Relaxed point defects in SbAs3Te6 (P21/m)

Each is one defect in a periodic cell, named by the atoms that it adds and removes. Nearby atoms may have rearranged, and its site needn't be the most stable one. Unless it was free, the lattice is the bulk crystal's, which may come from another functional.

Sb in place of one Te atom (As18Sb7Te35, charge -1), loosely relaxed in r2SCAN+rVV10:
60
Lattice="12.1358 0 -0.0988 0 12.2386 0 -3.7099 0 12.6733" pbc="T T T"
Te 10.448 3.067 0.135
Te 10.44 7.137 0.141
Te 10.441 11.203 0.134
As 7.526 3.066 0.657
As 7.527 7.155 0.651
As 7.524 11.239 0.663
Te 4.817 3.086 1.288
Te 4.807 7.158 1.27
Te 4.814 11.244 1.291
As 10.557 1.026 1.935
As 10.533 5.108 1.958
As 10.536 9.179 1.954
Te 8.039 0.991 2.707
Te 8.007 5.089 2.69
Te 8.007 9.145 2.691
Te 2.121 1.017 3.615
Te 2.005 5.111 3.554
Te 2.007 9.147 3.557
As 3.592 7.122 4.5
Te 10.745 7.074 4.538
Te -1.314 2.992 4.581
Te -1.314 11.169 4.587
As 3.883 2.952 4.688
As 3.879 11.316 4.683
Te 5.81 5.127 5.544
Te 5.804 9.193 5.549
Sb 5.755 1.034 5.574
Sb 0.329 0.972 5.874
Sb 0.327 5.053 5.862
Sb 0.331 9.13 5.857
Sb 8.088 3.091 6.625
Sb 8.094 11.28 6.633
Sb 8.193 7.197 6.675
Te 2.669 3.05 7.023
Te 2.635 7.124 6.964
Te 2.665 11.205 7.016
Te 9.732 1.08 7.942
As 4.733 5.131 7.935
As 4.729 9.186 7.941
As 4.666 1.039 8.006
Te 9.758 5.151 7.968
Te 9.766 9.257 7.971
Te 6.373 3.07 8.943
Te 6.375 11.229 8.943
Te 6.391 7.153 8.971
Te 0.394 3.072 9.915
Te 0.442 7.16 9.916
Te 0.409 11.243 9.926
As -2.136 3.039 10.634
As -2.106 7.126 10.576
As -2.129 11.217 10.627
Te 3.593 5.062 11.338
Te 3.595 9.164 11.336
Te 3.584 0.998 11.37
As 0.877 5.086 11.95
As 0.882 9.169 11.949
As 0.879 1.011 11.991
Te -2.056 5.111 12.414
Te -2.051 9.176 12.405
Te -2.056 1.02 12.455

As in place of one Te atom (As19Sb6Te35, charge -1), loosely relaxed in r2SCAN+rVV10:
60
Lattice="12.1358 0 -0.0988 0 12.2386 0 -3.7099 0 12.6733" pbc="T T T"
Te 10.437 3.072 0.128
Te 10.429 7.133 0.137
Te 10.434 11.204 0.131
As 7.521 3.062 0.642
As 7.505 7.149 0.637
As 7.517 11.242 0.647
Te 4.793 7.163 1.249
Te 4.807 3.073 1.265
Te 4.805 11.239 1.264
As 10.53 1.028 1.931
As 10.527 9.177 1.948
As 10.514 5.115 1.956
Te 8.014 1.004 2.712
Te 7.979 5.089 2.667
Te 7.995 9.149 2.674
Te 2.136 1.009 3.648
Te 2.051 5.072 3.575
Te 2.054 9.151 3.551
As 3.604 7.12 4.477
Te 10.759 7.067 4.516
Te -1.295 2.998 4.587
Te -1.306 11.167 4.579
As 3.941 2.86 4.78
As 3.971 11.443 4.801
Te 5.85 5.093 5.558
Te 5.861 9.225 5.562
As 5.591 1.029 5.689
Sb 0.355 5.05 5.848
Sb 0.36 9.125 5.817
Sb 0.324 0.964 5.891
Sb 8.148 3.093 6.64
Sb 8.157 7.199 6.626
Sb 8.093 11.303 6.638
Te 2.678 7.126 6.955
Te 2.649 3.053 7.061
Te 2.644 11.195 7.055
As 4.751 5.129 7.937
Te 9.735 5.125 7.928
As 4.751 9.188 7.941
Te 9.721 9.285 7.922
As 4.68 1.043 7.97
Te -2.358 1.079 8.084
Te 6.386 3.039 8.933
Te 6.409 7.149 8.959
Te 6.381 11.256 8.953
Te 0.389 3.082 9.907
Te 0.398 7.151 9.886
Te 0.388 11.235 9.903
As -2.138 3.039 10.63
As -2.126 7.131 10.631
As -2.142 11.222 10.623
Te 3.581 0.994 11.345
Te 3.58 5.065 11.319
Te 3.58 9.173 11.324
As 0.866 5.076 11.932
As 0.87 9.181 11.928
As 0.875 1.007 11.972
Te -2.055 5.11 12.436
Te -2.063 9.179 12.425
Te -2.058 1.021 12.455

Te in place of one Sb atom (As36Sb11Te73, charge +1), relaxed in r2SCAN+rVV10:
120
Lattice="-3.7099 -8.1591 12.6733 -8.4259 -4.0795 -12.5745 12.1358 -12.2386 -0.0988" pbc="T T T"
Te -3.564 -9.163 -11.261
As 2.13 -15.311 -10.691
Te -0.323 -11.27 -9.9
Te 5.754 -15.304 -9.13
Te -6.393 -7.17 -8.963
Te 2.349 -17.401 -8.123
Te 2.33 -13.271 -8.12
As -4.754 -9.208 -7.934
As -4.708 -5.147 -7.938
Te -2.616 -11.204 -7.056
Te -2.658 -7.133 -7.068
Te 3.992 -15.325 -6.884
Sb 3.98 -11.239 -6.763
Sb -8.142 -7.183 -6.658
Sb -0.276 -17.307 -5.913
Sb -0.273 -13.224 -5.919
Sb -0.221 -9.149 -5.919
Te 6.292 -13.276 -5.654
Te -5.845 -5.095 -5.56
Te -5.782 -13.263 -5.508
Te -5.813 -9.192 -5.519
As -3.677 -11.217 -4.65
As -3.684 -3.052 -4.654
Te 1.334 -19.345 -4.589
As -3.693 -15.292 -4.646
Te 1.37 -15.26 -4.637
Te 1.34 -11.179 -4.594
As -3.678 -7.143 -4.641
Te 1.345 -7.095 -4.576
Te -2.025 -17.336 -3.614
Te -2.02 -13.246 -3.615
Te -2.028 -9.142 -3.628
Te -2.039 -5.085 -3.628
Te 4.148 -17.323 -2.723
Te 4.151 -13.23 -2.725
Te 4.147 -9.156 -2.709
Te -7.984 -13.246 -2.61
Te -7.987 -9.163 -2.61
As 1.627 -21.412 -1.981
As 1.627 -17.326 -1.984
As 1.63 -13.257 -1.985
As 1.626 -9.18 -1.976
As 1.621 -5.112 -1.968
Te 7.324 -15.323 -1.376
Te 7.318 -11.24 -1.368
Te -4.82 -15.345 -1.262
Te -4.828 -11.248 -1.278
Te -4.824 -7.153 -1.269
As 4.618 -19.378 -0.69
As 4.635 -15.3 -0.696
As 4.629 -11.226 -0.686
As 4.631 -7.151 -0.675
As -7.52 -15.318 -0.582
As -7.516 -11.231 -0.59
Te 1.712 -19.36 -0.186
Te 1.723 -15.286 -0.182
Te 1.716 -11.224 -0.18
Te 1.72 -7.144 -0.168
Te 1.717 -3.057 -0.176
Te -10.421 -11.213 -0.081
Te 10.454 -13.274 0.081
Te -1.681 -21.434 0.179
Te -1.687 -17.33 0.179
Te -1.694 -13.267 0.192
Te -1.696 -9.202 0.182
Te -1.69 -5.137 0.17
As 7.555 -13.257 0.619
As 7.559 -9.18 0.623
As -4.582 -17.329 0.716
As -4.59 -13.255 0.726
As -4.594 -9.182 0.719
As -4.588 -5.107 0.706
Te 4.857 -17.313 1.297
Te 4.862 -13.25 1.301
Te 4.866 -9.166 1.312
Te -7.29 -13.239 1.41
Te -7.29 -9.162 1.404
As -1.544 -19.382 1.966
As -1.581 -15.302 1.991
As -1.586 -11.226 1.991
As -1.581 -7.156 1.981
As -1.56 -3.08 1.964
Te 8.04 -11.249 2.636
Te -4.097 -15.324 2.744
Te 8.078 -15.317 2.656
Te -4.11 -11.246 2.731
Te -4.098 -7.171 2.734
Te 2.028 -19.361 3.609
Te 2.018 -15.286 3.621
Te 2.026 -11.222 3.632
Te 2.02 -7.165 3.628
As 3.714 -21.377 4.637
Te -1.339 -17.368 4.589
As 3.668 -17.321 4.64
Te -1.344 -13.29 4.598
As 3.679 -13.262 4.648
Te -1.341 -9.223 4.596
As 3.682 -9.185 4.645
Te -1.329 -5.147 4.591
Te 5.763 -19.378 5.509
Te 5.797 -15.298 5.523
Te 5.811 -11.213 5.53
Te -6.34 -11.215 5.608
Sb 0.244 -15.325 5.925
Sb 0.245 -11.25 5.927
Sb 0.246 -7.178 5.933
Sb 8.204 -17.311 6.659
Sb -3.952 -9.153 6.75
Sb -3.957 -13.229 6.753
Te 2.609 -17.342 7.055
Te 2.638 -13.263 7.068
As 4.749 -19.359 7.939
As 4.74 -15.292 7.929
Te -2.38 -11.185 8.091
Te -2.364 -7.111 8.096
Te 6.394 -17.356 8.949
Te -5.746 -9.182 9.041
Te 0.432 -13.241 9.97
As -2.08 -9.186 10.696
Te 3.61 -15.322 11.306
